Relaxed structures: Pm-3m NiAl(110) on P21/m ZrSe3(001)

11 cells of NiAl(110) on 6 of ZrSe3(001), with [1-13] along [1-20]; the film is strained by −1.0% and −2.8% in the plane and +1.0% along its normal. The learned potential PET-MAD placed the film on the substrate, for up to three pairs of terminations. DFT then relaxed up to 6 Å on each side of the interface, with the rest of the substrate held and the rest of the film rigid, and the same atoms of each slab alone.

The interface (66 Al, 66 Ni, 108 Se and 36 Zr atoms), relaxed in r2SCAN+rVV10:
276
Lattice="7.522 5.4177 0 -7.522 10.8353 0 0 0 51.2" pbc="T T F"
Se 0.933 2.155 6.737
Se -2.819 5.233 6.712
Se 0.942 5.232 6.712
Se 4.703 5.233 6.712
Se -2.828 7.573 6.737
Se 0.933 7.573 6.737
Se 4.694 7.573 6.737
Se -6.58 10.65 6.712
Se -2.819 10.65 6.712
Se 0.942 10.65 6.712
Se -2.828 12.99 6.737
Se 0.933 12.99 6.737
Zr -0.943 6.396 8.357
Zr 2.818 6.396 8.357
Zr 6.579 6.396 8.357
Zr -4.704 11.813 8.357
Zr -0.943 11.813 8.357
Zr 2.818 11.813 8.357
Se -0.94 3.69 9.344
Se 2.821 3.69 9.344
Se -4.701 9.107 9.344
Se -0.94 9.107 9.344
Se 2.821 9.107 9.344
Se -0.94 14.525 9.344
Se 0.939 0.977 10.34
Se -2.822 6.395 10.34
Se 0.939 6.395 10.34
Se 4.7 6.395 10.34
Se -2.822 11.813 10.34
Se 0.939 11.813 10.34
Zr 0.94 3.688 11.326
Zr 4.701 3.689 11.326
Zr -2.821 9.106 11.326
Zr 0.94 9.106 11.326
Zr 4.701 9.106 11.326
Zr 0.94 14.524 11.326
Se -0.94 2.49 12.93
Se 2.821 2.49 12.93
Se -4.701 7.907 12.93
Se -0.94 7.907 12.93
Se 2.821 7.908 12.93
Se -0.94 13.325 12.93
Se -0.94 4.844 12.988
Se 2.821 4.844 12.988
Se 6.582 4.844 12.988
Se -4.701 10.261 12.988
Se -0.94 10.261 12.988
Se 2.821 10.261 12.988
Se 0.94 1.056 16.167
Se 0.94 3.41 16.224
Se 4.701 3.41 16.224
Se -2.821 6.474 16.167
Se 0.94 6.474 16.167
Se 4.701 6.474 16.167
Se -2.821 8.828 16.224
Se 0.94 8.828 16.224
Se 4.701 8.828 16.224
Se -2.821 11.892 16.167
Se 0.94 11.892 16.167
Se 0.94 14.245 16.224
Zr -0.94 2.211 17.829
Zr 2.821 2.211 17.829
Zr -4.701 7.629 17.829
Zr -0.94 7.629 17.829
Zr 2.821 7.629 17.829
Zr -0.94 13.047 17.829
Se -0.94 4.924 18.801
Se 2.821 4.924 18.801
Se 6.582 4.924 18.801
Se -4.701 10.342 18.801
Se -0.94 10.342 18.801
Se 2.821 10.342 18.801
Se 0.94 2.209 19.817
Se -2.821 7.627 19.817
Se 0.94 7.627 19.817
Se 4.701 7.627 19.817
Se -2.821 13.045 19.817
Se 0.94 13.045 19.817
Zr -2.821 4.922 20.79
Zr 0.94 4.922 20.79
Zr 4.701 4.922 20.79
Zr -6.582 10.34 20.79
Zr -2.821 10.34 20.79
Zr 0.94 10.34 20.79
Se -0.94 3.724 22.394
Se 2.821 3.724 22.394
Se -4.701 9.141 22.394
Se -0.94 9.141 22.394
Se 2.821 9.141 22.394
Se -0.94 14.559 22.394
Se -0.94 6.078 22.451
Se 2.821 6.078 22.451
Se 6.582 6.078 22.451
Se -4.701 11.495 22.451
Se -0.94 11.495 22.451
Se 2.821 11.495 22.451
Se 0.94 2.29 25.631
Se -2.821 7.708 25.631
Se 0.94 7.708 25.631
Se 4.701 7.708 25.631
Se -2.821 13.125 25.631
Se 0.94 13.125 25.631
Se -2.821 4.644 25.688
Se 0.94 4.644 25.688
Se 4.701 4.644 25.688
Se -6.582 10.062 25.688
Se -2.821 10.062 25.688
Se 0.94 10.062 25.688
Zr -0.94 3.445 27.293
Zr 2.821 3.445 27.293
Zr -4.701 8.863 27.293
Zr -0.94 8.863 27.293
Zr 2.821 8.863 27.293
Zr -0.94 14.281 27.293
Se -0.923 6.172 28.265
Se 2.847 6.163 28.297
Se 6.588 6.182 28.334
Se -4.713 11.552 28.323
Se -0.967 11.57 28.284
Se 2.816 11.562 28.256
Se 4.697 3.449 29.306
Se 0.968 3.45 29.288
Se -2.818 8.857 29.274
Se 0.941 8.869 29.289
Se 4.705 8.874 29.278
Se 0.914 14.281 29.279
Zr -2.819 6.166 30.189
Zr 0.972 6.23 30.237
Zr 0.918 11.523 30.215
Zr 0.946 0.74 30.318
Zr 4.713 6.234 30.299
Zr -2.84 11.495 30.287
Se -0.894 4.852 31.656
Se -4.749 7.491 31.653
Se 2.791 4.963 31.832
Se -0.932 12.787 31.775
Se -1.068 7.612 31.912
Se 2.818 7.588 31.869
Se 2.953 10.148 31.894
Se -0.91 10.198 31.864
Se -0.831 2.408 32.019
Se 6.547 4.996 31.959
Se -4.795 9.947 31.97
Se -4.652 12.729 31.953
Al -1.06 5.191 34.174
Al 3.738 5.638 34.244
Al -4.46 7.191 34.172
Al 0.328 7.662 34.226
Al 1.665 10.146 34.227
Al -1.724 12.17 34.23
Ni -0.039 2.927 34.327
Al 2.353 3.249 34.26
Ni 6.129 5.879 34.301
Ni -2.044 7.455 34.261
Ni 2.704 7.844 34.279
Al 5.088 8.134 34.252
Ni -5.474 9.456 34.32
Al -3.088 9.669 34.259
Ni -0.707 9.958 34.276
Ni 4.038 10.345 34.272
Ni -4.117 11.92 34.32
Al -0.341 14.55 34.265
Al 1.007 0.775 34.353
Ni 1.339 5.428 34.407
Ni 0.675 12.378 34.438
Ni 4.763 3.483 34.511
Ni -1.738 3.968 36.241
Al -2.758 6.193 36.237
Ni -0.383 6.441 36.247
Ni -3.777 8.415 36.241
Al -0.72 1.75 36.327
Ni 1.687 2.019 36.315
Al 0.639 4.209 36.311
Ni 3.045 4.467 36.327
Al 2.026 6.685 36.32
Ni 4.412 6.921 36.257
Al -1.383 8.663 36.283
Ni 1.003 8.899 36.252
Al 3.386 9.139 36.283
Al -4.797 10.637 36.329
Ni -2.403 10.886 36.257
Al -0.023 11.115 36.323
Ni 2.387 11.363 36.257
Ni -1.041 13.339 36.333
Al 1.37 13.601 36.321
Ni 0.318 15.789 36.317
Al 5.46 4.732 36.358
Al -3.453 13.075 36.361
Al 1.004 0.777 38.344
Ni 4.765 3.486 38.349
Ni -3.437 4.965 38.304
Al -1.054 5.21 38.321
Ni 1.34 5.455 38.327
Al 3.736 5.711 38.346
Al -4.461 7.178 38.323
Ni -2.078 7.425 38.313
Al 0.315 7.669 38.322
Al 5.102 8.17 38.322
Al -3.095 9.637 38.32
Al 1.692 10.134 38.325
Al -1.729 12.095 38.348
Ni 0.666 12.349 38.327
Ni -0.023 2.988 38.356
Al 2.367 3.24 38.358
Ni 6.133 5.957 38.367
Ni 2.71 7.925 38.353
Ni -5.491 9.402 38.36
Ni -0.703 9.878 38.353
Ni -4.126 11.849 38.368
Al -0.36 14.567 38.359
Al -0.706 1.762 40.385
Ni 1.688 2.008 40.392
Ni -1.732 3.978 40.392
Al 0.662 4.224 40.385
Ni 3.055 4.47 40.392
Al 5.448 4.717 40.385
Al -2.758 6.194 40.385
Ni -0.364 6.44 40.392
Al 2.029 6.687 40.385
Ni 4.423 6.933 40.392
Ni -3.783 8.41 40.392
Al -1.39 8.657 40.385
Ni 1.004 8.903 40.392
Al 3.397 9.149 40.385
Ni -7.202 10.38 40.392
Al -4.809 10.627 40.385
Ni -2.415 10.873 40.392
Al -0.022 11.119 40.385
Ni 2.371 11.366 40.392
Al -3.442 13.089 40.385
Ni -1.048 13.335 40.392
Al 1.345 13.582 40.385
Al 1.002 0.777 42.431
Ni -0.023 2.993 42.381
Al 2.37 3.24 42.431
Ni 4.763 3.486 42.381
Ni -3.442 4.963 42.381
Al -1.049 5.21 42.431
Ni 1.344 5.456 42.381
Al 3.737 5.702 42.431
Ni 6.131 5.948 42.381
Al -4.468 7.18 42.431
Ni -2.075 7.426 42.381
Al 0.318 7.672 42.431
Ni 2.712 7.918 42.381
Al 5.105 8.165 42.431
Ni -5.494 9.396 42.381
Al -3.101 9.643 42.431
Ni -0.707 9.888 42.381
Al 1.686 10.135 42.431
Ni -4.126 11.858 42.381
Al -1.733 12.105 42.431
Ni 0.66 12.351 42.381
Al -0.365 14.568 42.431
Ni 1.686 2.009 44.371
Ni -1.733 3.979 44.371
Ni 3.054 4.472 44.371
Ni -0.365 6.442 44.371
Ni 4.422 6.934 44.371
Ni -3.784 8.412 44.371
Ni 1.003 8.904 44.371
Ni -7.203 10.382 44.371
Ni -2.416 10.874 44.371
Ni 2.37 11.367 44.371
Ni -1.049 13.337 44.371
Al -0.707 1.764 44.537
Al 0.661 4.227 44.537
Al 5.447 4.719 44.537
Al -2.759 6.197 44.537
Al 2.028 6.689 44.537
Al -1.391 8.659 44.537
Al 3.396 9.152 44.537
Al -4.81 10.63 44.537
Al -0.023 11.122 44.537
Al -3.442 13.092 44.537
Al 1.344 13.585 44.537

The strained slab of Pm-3m NiAl(110) alone (66 Al and 66 Ni atoms), relaxed in r2SCAN+rVV10:
132
Lattice="7.522 5.4177 0 -7.522 10.8353 0 0 0 24" pbc="T T F"
Al 1.006 0.785 6.753
Al 2.373 3.247 6.753
Al -1.046 5.218 6.753
Al 3.741 5.71 6.753
Al -4.465 7.188 6.753
Al 0.322 7.68 6.753
Al 5.109 8.173 6.753
Al -3.097 9.65 6.753
Al 1.69 10.143 6.753
Al -1.73 12.113 6.753
Al -0.362 14.575 6.753
Ni -0.02 3.001 6.996
Ni 4.767 3.494 6.996
Ni -3.439 4.971 6.996
Ni 1.348 5.464 6.996
Ni 6.134 5.956 6.996
Ni -2.071 7.434 6.996
Ni 2.715 7.926 6.996
Ni -5.49 9.404 6.996
Ni -0.704 9.896 6.996
Ni -4.123 11.866 6.996
Ni 0.664 12.359 6.996
Al -0.704 1.77 8.92
Ni 1.69 2.016 8.925
Ni -1.729 3.986 8.925
Al 0.664 4.232 8.92
Ni 3.057 4.479 8.925
Al 5.451 4.725 8.92
Al -2.755 6.202 8.92
Ni -0.362 6.449 8.925
Al 2.032 6.695 8.92
Ni 4.425 6.941 8.925
Ni -3.781 8.419 8.925
Al -1.387 8.665 8.92
Ni 1.006 8.911 8.925
Al 3.399 9.157 8.92
Ni -7.2 10.389 8.925
Al -4.806 10.635 8.92
Ni -2.413 10.881 8.925
Al -0.02 11.128 8.92
Ni 2.373 11.374 8.925
Al -3.439 13.098 8.92
Ni -1.046 13.344 8.925
Al 1.348 13.59 8.92
Ni -0.019 3.001 10.949
Ni 4.767 3.493 10.949
Ni -3.439 4.971 10.949
Ni 1.348 5.463 10.949
Ni 6.135 5.956 10.949
Ni -2.071 7.433 10.949
Ni 2.716 7.926 10.949
Ni -5.49 9.403 10.949
Ni -0.703 9.896 10.949
Ni -4.122 11.866 10.949
Ni 0.664 12.358 10.949
Al 1.006 0.784 10.968
Al 2.374 3.247 10.968
Al -1.045 5.217 10.968
Al 3.742 5.71 10.968
Al -4.464 7.187 10.968
Al 0.323 7.68 10.968
Al 5.109 8.172 10.968
Al -3.097 9.65 10.968
Al 1.69 10.142 10.968
Al -1.729 12.112 10.968
Al -0.361 14.575 10.968
Al -0.703 1.769 13.011
Ni 1.69 2.015 13.019
Ni -1.729 3.986 13.019
Al 0.664 4.232 13.011
Ni 3.058 4.478 13.019
Al 5.451 4.724 13.011
Al -2.755 6.202 13.011
Ni -0.361 6.448 13.019
Al 2.032 6.694 13.011
Ni 4.426 6.941 13.019
Ni -3.78 8.418 13.019
Al -1.387 8.665 13.011
Ni 1.007 8.911 13.019
Al 3.4 9.157 13.011
Ni -7.199 10.388 13.019
Al -4.806 10.635 13.011
Ni -2.412 10.881 13.019
Al -0.019 11.127 13.011
Ni 2.374 11.373 13.019
Al -3.438 13.097 13.011
Ni -1.045 13.343 13.019
Al 1.348 13.59 13.011
Ni -0.02 3.001 15.008
Ni 4.766 3.494 15.008
Ni -3.439 4.971 15.008
Ni 1.347 5.464 15.008
Ni 6.134 5.956 15.008
Ni -2.072 7.434 15.008
Ni 2.715 7.926 15.008
Ni -5.491 9.404 15.008
Ni -0.704 9.896 15.008
Ni -4.123 11.866 15.008
Ni 0.663 12.359 15.008
Al 1.005 0.785 15.058
Al 2.373 3.248 15.058
Al -1.046 5.218 15.058
Al 3.74 5.71 15.058
Al -4.465 7.188 15.058
Al 0.322 7.68 15.058
Al 5.108 8.173 15.058
Al -3.098 9.65 15.058
Al 1.689 10.143 15.058
Al -1.73 12.113 15.058
Al -0.362 14.576 15.058
Ni 1.689 2.017 16.997
Ni -1.73 3.987 16.997
Ni 3.057 4.479 16.997
Ni -0.362 6.449 16.997
Ni 4.425 6.942 16.997
Ni -3.781 8.42 16.997
Ni 1.006 8.912 16.997
Ni -7.2 10.39 16.997
Ni -2.413 10.882 16.997
Ni 2.373 11.375 16.997
Ni -1.046 13.345 16.997
Al -0.704 1.772 17.164
Al 0.664 4.235 17.164
Al 5.45 4.727 17.164
Al -2.755 6.205 17.164
Al 2.031 6.697 17.164
Al -1.388 8.667 17.164
Al 3.399 9.16 17.164
Al -4.807 10.637 17.164
Al -0.02 11.13 17.164
Al -3.439 13.1 17.164
Al 1.347 13.592 17.164
